Relaxed point defects in Ba3O5 (I4mm)

Each is one defect in a periodic cell, named by the atoms that it adds and removes. Nearby atoms may have rearranged, and its site needn't be the most stable one. Unless it was free, the lattice is the bulk crystal's, which may come from another functional.

O in place of one Ba atom (Ba26O46, charge -3, atomic moments summing to 0.9 μB), relaxed in r2SCAN:
72
Lattice="11.42 0 0 0 11.42 0 5.71 5.71 10.1055" pbc="T T T"
O 1.852 5.714 0.491
O 5.801 5.701 0.732
O 3.783 3.647 2.523
O 7.698 3.725 2.539
O 11.385 3.741 2.535
O 7.7 7.691 2.529
O 11.386 7.677 2.54
O 3.778 7.774 2.532
O 3.815 11.416 2.536
O 7.647 11.418 2.541
O 11.438 11.414 2.532
Ba 1.932 5.706 3.109
Ba 5.713 5.705 3.19
Ba 5.72 1.917 3.388
Ba 9.525 5.708 3.415
Ba 5.722 9.502 3.381
Ba 9.548 9.513 3.403
Ba 9.549 13.324 3.399
Ba 13.315 9.532 3.474
Ba 13.318 13.308 3.455
O 3.819 3.787 4.016
O 7.625 3.811 4.028
O 11.438 3.823 4.025
O 3.821 7.629 4.023
O 7.623 7.602 4.019
O 11.437 7.593 4.03
O 3.841 11.417 4.032
O 7.62 11.42 4.031
O 11.413 11.42 4.028
O 9.378 9.251 5.946
O 9.379 13.59 5.946
O 5.612 5.71 5.998
O 9.52 5.707 5.971
O 13.352 5.708 5.976
O 13.473 9.401 6.007
O 5.715 9.503 5.982
O 5.716 13.329 5.986
O 13.477 13.44 5.995
Ba 7.924 11.417 6.732
Ba 7.52 3.888 6.881
Ba 7.525 7.533 6.876
Ba 15.223 7.61 6.891
Ba 11.435 7.717 6.877
Ba 15.148 11.421 6.912
Ba 11.436 15.123 6.867
Ba 15.225 15.23 6.892
O 9.555 5.708 7.449
O 9.344 9.192 7.416
O 9.344 13.642 7.413
O 5.622 5.714 7.491
O 13.308 5.709 7.467
O 13.407 9.448 7.482
O 5.775 9.592 7.46
O 5.774 13.245 7.465
O 13.405 13.392 7.469
O 10.036 11.474 8.127
O 7.591 7.602 9.71
O 15.236 11.42 9.693
O 7.59 15.238 9.687
O 11.432 7.627 9.753
O 15.228 7.622 9.817
O 11.43 15.218 9.773
O 15.219 15.21 9.804
Ba 9.504 5.726 10.015
Ba 13.314 5.707 10.031
Ba 5.738 9.506 10.037
Ba 13.303 9.54 10.036
Ba 9.597 9.631 9.977
Ba 5.723 13.334 10.044
Ba 9.576 13.25 9.994
Ba 13.278 13.278 10.016
Ba 5.696 5.71 10.068

One O vacancy (Ba60O99, charge +2), relaxed in r2SCAN:
159
Lattice="-9.5166 -5.71 -10.1055 -9.5166 5.71 10.1055 0 15.2266 0" pbc="T T T"
O -9.518 9.516 -7.586
O -9.518 -1.896 -7.528
O -9.519 1.906 -7.526
O -9.519 5.701 -7.546
Ba -11.441 -3.79 -6.737
Ba -7.595 -3.79 -6.738
Ba -11.418 0.003 -6.665
Ba -7.618 0.003 -6.666
Ba -11.417 3.803 -6.654
Ba -7.62 3.803 -6.655
Ba -11.438 7.596 -6.737
Ba -7.598 7.597 -6.738
O -9.518 5.737 -6.051
O -9.519 9.517 -6.109
O -13.321 -1.909 -6.039
O -9.518 -1.931 -6.036
O -5.715 -1.909 -6.039
O -13.323 1.903 -6.039
O -9.518 1.902 -6.032
O -5.713 1.903 -6.039
O -13.318 5.717 -6.047
O -5.718 5.717 -6.047
O -13.301 9.516 -6.05
O -5.735 9.515 -6.049
O -11.42 -0.002 -4.079
O -7.616 -0.002 -4.08
O -11.42 3.814 -4.076
O -7.616 3.814 -4.076
O -11.42 7.615 -4.091
O -7.617 7.614 -4.091
O -11.418 11.419 -4.089
O -7.618 11.419 -4.09
Ba -9.518 9.518 -3.567
Ba -13.319 1.903 -3.155
Ba -9.518 1.902 -3.175
Ba -5.716 1.903 -3.155
Ba -13.318 5.717 -3.198
Ba -5.718 5.717 -3.199
Ba -13.316 13.316 -3.197
Ba -5.719 13.316 -3.197
Ba -9.518 5.711 -3.147
Ba -13.327 9.518 -3.146
Ba -5.709 9.518 -3.147
Ba -9.517 13.328 -3.148
O -15.21 -0.014 -2.603
O -11.424 -0.008 -2.6
O -7.612 -0.008 -2.6
O -3.825 -0.014 -2.603
O -15.207 3.819 -2.602
O -11.421 3.818 -2.597
O -7.615 3.818 -2.598
O -3.828 3.82 -2.602
O -15.212 7.611 -2.599
O -3.823 7.611 -2.6
O -11.351 7.684 -2.609
O -7.684 7.683 -2.61
O -15.218 11.425 -2.608
O -11.349 11.351 -2.608
O -7.686 11.35 -2.608
O -3.818 11.425 -2.609
O -17.107 1.906 -0.367
O -13.301 1.906 -0.397
O -9.519 1.903 -0.407
O -5.735 1.907 -0.398
O -1.929 1.906 -0.367
O -17.117 5.716 -0.394
O -13.286 5.749 -0.373
O -5.75 5.748 -0.374
O -1.919 5.716 -0.395
O -9.518 5.782 -0.4
O -17.128 9.515 -0.42
O -13.25 9.518 -0.404
O -5.786 9.517 -0.405
O -1.908 9.515 -0.421
O -17.114 13.318 -0.382
O -13.283 13.283 -0.379
O -9.518 13.257 -0.398
O -5.754 13.283 -0.381
O -1.922 13.318 -0.383
Ba -15.222 0.002 -0.045
Ba -11.407 0.037 -0.037
Ba -7.628 0.037 -0.038
Ba -3.813 0.003 -0.045
Ba -15.223 3.806 -0.038
Ba -11.406 3.772 -0.034
Ba -7.629 3.771 -0.035
Ba -3.813 3.807 -0.038
Ba -11.559 7.484 -0.046
Ba -7.476 7.484 -0.047
Ba -15.28 7.625 -0.034
Ba -3.756 7.625 -0.035
Ba -15.278 11.405 -0.047
Ba -3.757 11.405 -0.048
Ba -11.558 11.552 -0.045
Ba -7.478 11.552 -0.045
O -15.223 3.814 2.574
O -11.424 3.809 2.57
O -7.612 3.809 2.569
O -3.813 3.813 2.574
O -15.233 7.616 2.573
O -11.403 7.639 2.555
O -7.634 7.639 2.555
O -3.804 7.617 2.572
O -15.224 11.414 2.566
O -11.402 11.398 2.554
O -7.635 11.397 2.554
O -3.813 11.414 2.566
O -15.22 15.223 2.562
O -11.42 15.223 2.569
O -7.615 15.222 2.569
O -3.817 15.223 2.562
Ba -13.326 5.71 3.445
Ba -9.518 5.712 3.425
Ba -5.711 5.71 3.446
Ba -13.326 9.515 3.43
Ba -5.711 9.515 3.43
Ba -9.518 13.321 3.429
Ba -13.321 17.127 3.434
Ba -9.518 17.131 3.447
Ba -5.716 17.127 3.435
Ba -13.322 13.327 3.451
Ba -5.714 13.327 3.453
Ba -9.518 9.516 3.568
O -11.427 11.422 4.049
O -7.609 11.421 4.049
O -11.424 3.809 4.063
O -7.612 3.81 4.063
O -11.426 7.611 4.05
O -7.61 7.611 4.05
O -11.422 15.225 4.063
O -7.614 15.225 4.063
O -13.337 5.704 6.024
O -9.518 5.734 6.012
O -5.699 5.704 6.024
O -13.329 9.531 6.024
O -5.706 9.531 6.024
O -13.33 13.315 6.026
O -9.517 13.306 6.018
O -5.705 13.315 6.027
O -13.332 17.134 6.017
O -9.517 17.134 6.015
O -5.705 17.134 6.018
O -9.517 9.509 6.067
Ba -11.419 15.226 6.936
Ba -7.617 15.226 6.936
Ba -11.421 19.033 6.945
Ba -7.614 19.034 6.945
Ba -11.436 7.611 6.973
Ba -7.599 7.611 6.972
Ba -11.422 11.424 6.975
Ba -7.613 11.424 6.975
O -9.518 5.715 7.49
O -9.517 9.506 7.539
O -9.517 13.326 7.498
O -9.517 17.133 7.493
Ba -9.518 5.705 10.039
Ba -9.518 9.524 10.085
Ba -9.518 13.323 10.069
Ba -9.518 17.128 10.053
